Relaxed surfaces of Ti6CN5 (C2/m)

Miller indices refer to the conventional cell with roughly a = 5.2 Å, b = 9.0 Å, c = 5.2 Å, beta = 109.5°. A slab's termination, or an adsorbate's site, needn't be the most stable one. Unless it was free, the lattice is the bulk crystal's, which may come from another functional.

A (10-1) slab with S added as an adsorbate (4 C, 20 N, 1 S and 24 Ti atoms), relaxed in r2SCAN with the first 24 atoms held:
49
Lattice="6.0057 0 0 0 9.013 0 0 0 21.1758" pbc="T T F"
N 1.508 1.483 6.124
N 4.497 1.49 6.141
N 1.499 4.507 6.139
C 4.506 4.507 6.077
N 1.508 7.53 6.124
N 4.497 7.523 6.141
Ti 3.001 0 6.296
Ti 6.005 0 6.265
Ti 3.009 3.018 6.284
Ti 5.999 3.02 6.282
Ti 3.009 5.995 6.284
Ti 5.999 5.993 6.282
C 0 0 8.246
N 3.001 0 8.249
N 3.004 3.006 8.233
N 6.004 3.008 8.24
N 3.004 6.007 8.233
N 6.004 6.005 8.24
Ti 1.486 1.481 8.332
Ti 4.518 1.479 8.33
Ti 1.494 4.507 8.327
Ti 4.51 4.507 8.335
Ti 1.486 7.532 8.332
Ti 4.518 7.534 8.33
Ti 0.002 0 10.355
Ti 3.001 0 10.352
N 1.503 1.502 10.441
N 4.502 1.503 10.448
Ti 3.019 3.054 10.375
Ti 5.988 3.055 10.377
C 1.5 4.507 10.44
N 4.504 4.507 10.422
Ti 3.019 5.959 10.375
Ti 5.988 5.958 10.377
N 1.503 7.511 10.441
N 4.502 7.51 10.448
Ti 1.506 1.489 12.404
Ti 4.498 1.501 12.414
Ti 1.5 4.507 12.444
Ti 1.506 7.524 12.404
Ti 4.498 7.512 12.414
N 0.001 0 12.525
N 0.013 3.003 12.504
N 2.992 2.993 12.488
N 0.013 6.01 12.504
N 2.992 6.021 12.488
C 3.002 0 12.579
Ti 4.502 4.507 12.949
S 4.455 4.507 15.066

A (131) slab with H added as an adsorbate (4 C, 1 H, 20 N and 24 Ti atoms), relaxed in RPBE with the first 24 atoms held:
49
Lattice="6.7811 0 0 2.7148 8.1397 0 0 0 21.1858" pbc="T T F"
C 5.426 2.714 6.05
N 2.715 1.342 6.088
N 8.136 4.078 6.103
N 4.072 5.438 6.109
N 6.771 6.784 6.092
N 2.721 8.13 6.104
Ti 8.813 6.1 6.244
Ti 4.763 0.696 6.264
Ti 7.447 2.041 6.264
Ti 3.397 3.371 6.263
Ti 6.091 4.724 6.263
Ti 4.762 7.475 6.274
N 4.745 0.685 8.239
N 0.678 2.036 8.231
N 3.394 3.384 8.239
N 6.097 4.742 8.238
C 8.816 6.104 8.243
N 4.756 7.466 8.237
Ti 2.712 1.357 8.321
Ti 5.428 2.718 8.322
Ti 1.368 4.095 8.329
Ti 4.049 5.433 8.321
Ti 6.802 6.77 8.324
Ti 9.483 8.113 8.33
Ti 6.096 4.739 10.347
Ti 4.764 7.488 10.342
Ti 4.723 0.689 10.353
C 2.711 1.356 10.438
Ti 0.7 2.036 10.35
N 5.429 2.713 10.448
Ti 3.373 3.369 10.354
N 8.13 4.076 10.442
Ti 2.035 6.097 10.36
N 6.786 6.776 10.439
N 9.488 8.138 10.439
N 4.071 5.431 10.45
Ti 0.009 0.001 12.397
Ti 2.693 1.348 12.436
Ti 5.4 2.655 12.402
Ti 1.401 4.06 12.406
Ti 4.03 5.47 12.399
Ti 6.807 6.824 12.406
N 4.755 0.677 12.616
N 0.678 2.022 12.574
N 3.389 3.385 12.59
N 2.043 6.119 12.593
N 4.738 7.473 12.575
C 6.112 4.753 12.783
H 5.909 4.609 13.88

A (131) slab with H added as an adsorbate (4 C, 1 H, 20 N and 24 Ti atoms), relaxed in RPBE with the first 24 atoms held:
49
Lattice="6.7811 0 0 2.7148 8.1397 0 0 0 21.1858" pbc="T T F"
C 5.426 2.714 6.05
N 2.715 1.342 6.088
N 8.136 4.078 6.103
N 4.072 5.438 6.109
N 6.771 6.784 6.092
N 2.721 8.13 6.104
Ti 8.813 6.1 6.244
Ti 4.763 0.696 6.264
Ti 7.447 2.041 6.264
Ti 3.397 3.371 6.263
Ti 6.091 4.724 6.263
Ti 4.762 7.475 6.274
N 4.745 0.685 8.239
N 0.678 2.036 8.231
N 3.394 3.384 8.239
N 6.097 4.742 8.238
C 8.816 6.104 8.243
N 4.756 7.466 8.237
Ti 2.712 1.357 8.321
Ti 5.428 2.718 8.322
Ti 1.368 4.095 8.329
Ti 4.049 5.433 8.321
Ti 6.802 6.77 8.324
Ti 9.483 8.113 8.33
Ti 4.736 0.689 10.247
Ti 0.699 2.018 10.376
Ti 3.381 3.354 10.357
N 8.136 4.081 10.442
Ti 6.101 4.744 10.369
N 4.07 5.423 10.449
Ti 8.814 6.116 10.365
Ti 4.76 7.504 10.371
C 2.728 1.358 10.46
N 5.433 2.711 10.463
N 6.784 6.782 10.456
N 9.48 8.137 10.462
Ti 5.462 2.776 12.444
Ti 8.144 4.102 12.417
Ti 4.066 5.407 12.416
Ti 6.741 6.733 12.441
Ti 2.771 8.084 12.433
Ti 2.659 1.408 12.466
N 0.687 2.023 12.588
N 3.393 3.388 12.588
C 6.103 4.751 12.65
N 8.813 6.12 12.599
N 4.73 7.471 12.593
N 4.753 0.681 13.06
H 4.772 0.682 14.095

A (131) slab with OH added as an adsorbate (4 C, 1 H, 20 N, 1 O and 24 Ti atoms), relaxed in RPBE with the first 24 atoms held:
50
Lattice="6.7811 0 0 2.7148 8.1397 0 0 0 21.1858" pbc="T T F"
C 5.426 2.714 6.05
N 2.715 1.342 6.088
N 8.136 4.078 6.103
N 4.072 5.438 6.109
N 6.771 6.784 6.092
N 2.721 8.13 6.104
Ti 8.813 6.1 6.244
Ti 4.763 0.696 6.264
Ti 7.447 2.041 6.264
Ti 3.397 3.371 6.263
Ti 6.091 4.724 6.263
Ti 4.762 7.475 6.274
N 4.745 0.685 8.239
N 0.678 2.036 8.231
N 3.394 3.384 8.239
N 6.097 4.742 8.238
C 8.816 6.104 8.243
N 4.756 7.466 8.237
Ti 2.712 1.357 8.321
Ti 5.428 2.718 8.322
Ti 1.368 4.095 8.329
Ti 4.049 5.433 8.321
Ti 6.802 6.77 8.324
Ti 9.483 8.113 8.33
Ti 4.751 0.684 10.378
C 2.715 1.355 10.443
Ti 0.676 1.976 10.376
Ti 3.367 3.359 10.361
N 8.134 4.078 10.446
Ti 6.107 4.741 10.367
Ti 2.058 6.158 10.371
N 6.784 6.777 10.446
Ti 4.735 7.502 10.369
N 6.779 0 10.476
N 5.425 2.72 10.451
N 4.073 5.424 10.454
Ti 2.712 1.354 12.44
Ti 5.436 2.736 12.428
Ti 8.135 4.088 12.413
Ti 4.089 5.425 12.421
Ti 6.771 6.765 12.417
N 4.764 7.461 12.54
N 4.737 0.683 12.557
N 7.455 2.039 12.552
N 3.389 3.386 12.573
C 6.106 4.75 12.629
N 8.813 6.107 12.583
Ti 9.472 8.128 12.803
O 0.012 0.019 14.68
H 2.48 7.405 15.235

A (131) slab (4 C, 20 N and 24 Ti atoms), relaxed in RPBE with the first 24 atoms held:
48
Lattice="6.7811 0 0 2.7148 8.1397 0 0 0 21.1858" pbc="T T F"
C 5.426 2.714 6.05
N 2.715 1.342 6.088
N 8.136 4.078 6.103
N 4.072 5.438 6.109
N 6.771 6.784 6.092
N 2.721 8.13 6.104
Ti 8.813 6.1 6.244
Ti 4.763 0.696 6.264
Ti 7.447 2.041 6.264
Ti 3.397 3.371 6.263
Ti 6.091 4.724 6.263
Ti 4.762 7.475 6.274
N 4.745 0.685 8.239
N 0.678 2.036 8.231
N 3.394 3.384 8.239
N 6.097 4.742 8.238
C 8.816 6.104 8.243
N 4.756 7.466 8.237
Ti 2.712 1.357 8.321
Ti 5.428 2.718 8.322
Ti 1.368 4.095 8.329
Ti 4.049 5.433 8.321
Ti 6.802 6.77 8.324
Ti 9.483 8.113 8.33
Ti 4.725 0.693 10.359
C 2.714 1.358 10.445
Ti 0.702 2.027 10.365
Ti 3.376 3.364 10.355
N 8.133 4.078 10.447
Ti 6.099 4.744 10.365
Ti 8.816 6.105 10.365
N 6.783 6.776 10.446
Ti 4.764 7.49 10.357
N 9.487 8.136 10.449
N 5.431 2.719 10.45
N 4.069 5.424 10.454
Ti 2.718 1.362 12.445
Ti 5.439 2.738 12.423
Ti 8.131 4.092 12.423
Ti 4.081 5.419 12.422
Ti 6.762 6.764 12.423
Ti 9.478 8.125 12.413
N 4.76 0.678 12.594
N 0.68 2.024 12.576
N 3.394 3.384 12.581
C 6.1 4.748 12.635
N 8.811 6.12 12.599
N 4.743 7.469 12.579

A (10-1) slab with H added as an adsorbate (4 C, 1 H, 20 N and 24 Ti atoms), relaxed in RPBE with the first 24 atoms held:
49
Lattice="6.0652 0 0 0 9.0966 0 0 0 21.2265" pbc="T T F"
N 1.524 1.495 6.11
N 4.542 1.504 6.126
N 1.515 4.548 6.122
C 4.551 4.548 6.072
N 1.524 7.602 6.11
N 4.542 7.592 6.126
Ti 0 0 6.265
Ti 3.031 0 6.297
Ti 3.041 3.047 6.286
Ti 6.058 3.048 6.284
Ti 3.041 6.049 6.286
Ti 6.058 6.048 6.284
C 0.001 0 8.265
N 3.032 0 8.268
Ti 1.5 1.494 8.349
Ti 4.565 1.493 8.347
N 0 3.036 8.258
N 3.033 3.034 8.251
Ti 1.509 4.548 8.34
Ti 4.556 4.548 8.348
N 0 6.061 8.258
N 3.033 6.062 8.251
Ti 1.5 7.602 8.349
Ti 4.565 7.604 8.347
Ti 0.007 0.004 10.389
Ti 0.015 3.044 10.375
Ti 3.017 3.046 10.372
Ti 3.018 6.045 10.371
Ti 0.015 6.053 10.367
Ti 3.029 9.093 10.372
N 1.519 1.513 10.463
N 4.548 1.517 10.474
C 1.516 4.547 10.455
N 4.55 4.547 10.454
N 1.52 7.583 10.461
N 4.548 7.58 10.471
Ti 1.495 1.548 12.432
Ti 4.57 1.555 12.429
Ti 4.544 4.55 12.423
Ti 1.474 7.547 12.419
Ti 4.59 7.544 12.418
Ti 1.526 4.55 12.457
N 6.062 3.04 12.635
N 3.04 3.052 12.591
N 3.04 6.052 12.598
N 6.06 6.056 12.632
N 0.001 9.095 12.596
C 3.029 0.015 12.801
H 3.084 8.78 13.876

A (10-1) slab with H added as an adsorbate (4 C, 1 H, 20 N and 24 Ti atoms), relaxed in RPBE with the first 24 atoms held:
49
Lattice="6.0652 0 0 0 9.0966 0 0 0 21.2265" pbc="T T F"
N 1.524 1.495 6.11
N 4.542 1.504 6.126
N 1.515 4.548 6.122
C 4.551 4.548 6.072
N 1.524 7.602 6.11
N 4.542 7.592 6.126
Ti 0 0 6.265
Ti 3.031 0 6.297
Ti 3.041 3.047 6.286
Ti 6.058 3.048 6.284
Ti 3.041 6.049 6.286
Ti 6.058 6.048 6.284
C 0.001 0 8.265
N 3.032 0 8.268
Ti 1.5 1.494 8.349
Ti 4.565 1.493 8.347
N 0 3.036 8.258
N 3.033 3.034 8.251
Ti 1.509 4.548 8.34
Ti 4.556 4.548 8.348
N 0 6.061 8.258
N 3.033 6.062 8.251
Ti 1.5 7.602 8.349
Ti 4.565 7.604 8.347
Ti 0.002 0 10.388
Ti 3.029 0 10.38
Ti 3.042 3.078 10.398
Ti 6.056 3.078 10.396
Ti 3.042 6.019 10.398
Ti 6.056 6.019 10.396
N 1.516 1.517 10.467
N 4.547 1.517 10.482
C 1.516 4.548 10.468
N 4.55 4.548 10.455
N 1.516 7.579 10.467
N 4.547 7.579 10.482
Ti 1.52 1.502 12.439
Ti 1.52 7.594 12.439
Ti 4.538 1.501 12.455
Ti 1.52 4.548 12.479
Ti 4.538 7.596 12.455
C 3.03 0 12.646
N 6.064 0 12.598
N 0.006 3.043 12.595
N 3.027 3.03 12.578
N 0.006 6.054 12.595
N 3.027 6.066 12.578
Ti 4.562 4.548 12.681
H 4.518 4.548 14.442

A (10-1) slab with OH added as an adsorbate (4 C, 1 H, 20 N, 1 O and 24 Ti atoms), relaxed in RPBE with the first 24 atoms held:
50
Lattice="6.0652 0 0 0 9.0966 0 0 0 21.2265" pbc="T T F"
N 1.524 1.495 6.11
N 4.542 1.504 6.126
N 1.515 4.548 6.122
C 4.551 4.548 6.072
N 1.524 7.602 6.11
N 4.542 7.592 6.126
Ti 0 0 6.265
Ti 3.031 0 6.297
Ti 3.041 3.047 6.286
Ti 6.058 3.048 6.284
Ti 3.041 6.049 6.286
Ti 6.058 6.048 6.284
C 0.001 0 8.265
N 3.032 0 8.268
Ti 1.5 1.494 8.349
Ti 4.565 1.493 8.347
N 0 3.036 8.258
N 3.033 3.034 8.251
Ti 1.509 4.548 8.34
Ti 4.556 4.548 8.348
N 0 6.061 8.258
N 3.033 6.062 8.251
Ti 1.5 7.602 8.349
Ti 4.565 7.604 8.347
Ti 0.003 0.001 10.387
Ti 3.03 0 10.379
Ti 3.043 3.077 10.396
Ti 6.05 3.081 10.395
Ti 3.048 6.015 10.398
Ti 6.055 6.019 10.395
N 1.516 1.517 10.466
N 4.547 1.517 10.475
C 1.516 4.548 10.461
N 4.55 4.548 10.49
N 1.519 7.579 10.466
N 4.548 7.579 10.474
Ti 1.521 1.495 12.434
Ti 4.537 1.508 12.445
Ti 1.523 7.6 12.433
Ti 4.545 7.592 12.442
Ti 1.516 4.546 12.463
C 3.03 0 12.645
N 0.001 3.046 12.591
N 3.025 3.027 12.563
N 0.009 6.058 12.575
N 3.031 6.062 12.587
N 0.003 9.095 12.598
Ti 4.558 4.547 12.84
O 4.562 4.534 14.712
H 3.937 5.022 15.266

A (10-1) slab (4 C, 20 N and 24 Ti atoms), relaxed in RPBE with the first 24 atoms held:
48
Lattice="6.0652 0 0 0 9.0966 0 0 0 21.2265" pbc="T T F"
N 1.524 1.495 6.11
N 4.542 1.504 6.126
N 1.515 4.548 6.122
C 4.551 4.548 6.072
N 1.524 7.602 6.11
N 4.542 7.592 6.126
Ti 0 0 6.265
Ti 3.031 0 6.297
Ti 3.041 3.047 6.286
Ti 6.058 3.048 6.284
Ti 3.041 6.049 6.286
Ti 6.058 6.048 6.284
C 0.001 0 8.265
N 3.032 0 8.268
Ti 1.5 1.494 8.349
Ti 4.565 1.493 8.347
N 0 3.036 8.258
N 3.033 3.034 8.251
Ti 1.509 4.548 8.34
Ti 4.556 4.548 8.348
N 0 6.061 8.258
N 3.033 6.062 8.251
Ti 1.5 7.602 8.349
Ti 4.565 7.604 8.347
Ti 0.006 0 10.387
Ti 3.026 0 10.379
Ti 0.014 3.052 10.379
Ti 3.017 3.054 10.381
Ti 0.014 6.044 10.379
Ti 3.017 6.043 10.382
N 1.516 1.512 10.467
N 4.547 1.514 10.475
C 1.515 4.548 10.458
N 4.549 4.548 10.457
N 1.517 7.585 10.467
N 4.548 7.582 10.475
Ti 1.522 1.499 12.443
Ti 4.54 1.501 12.441
Ti 4.551 4.548 12.429
Ti 1.522 7.598 12.443
Ti 4.541 7.596 12.441
Ti 1.515 4.548 12.461
N 0.001 0 12.605
N 3.038 3.046 12.6
N 6.057 3.054 12.617
N 6.058 6.043 12.617
N 3.039 6.051 12.6
C 3.03 0 12.655
